Relaxed crystal structures

TlBO3 (R-3c), relaxed in HSE06:
{"group": "R-3c", "cell": {"a": 4.946, "c": 16.188}, "sites": [["Tl", "6b", 0, 0, 0], ["B", "6a", 0, 0, 0.25], ["O", "18e", 0.2777, 0, 0.25]]}

TlBO3 (R-3c), relaxed in r2SCAN:
{"group": "R-3c", "cell": {"a": 4.973, "c": 16.153}, "sites": [["Tl", "6b", 0, 0, 0], ["B", "6a", 0, 0, 0.25], ["O", "18e", 0.2768, 0, 0.25]]}

InAlO3 (C2/m), relaxed in HSE06:
{"group": "C2/m", "cell": {"a": 12.849, "b": 3.159, "c": 5.909, "beta": 101.26}, "sites": [["Al", "4i", 0.089, 0, 0.2907], ["In", "4i", 0.3482, 0, 0.1888], ["O", "4i", 0.1527, 0, 0.5803], ["O", "4i", 0.17, 0, 0.076], ["O", "4i", 0.479, 0, 0.7526]]}
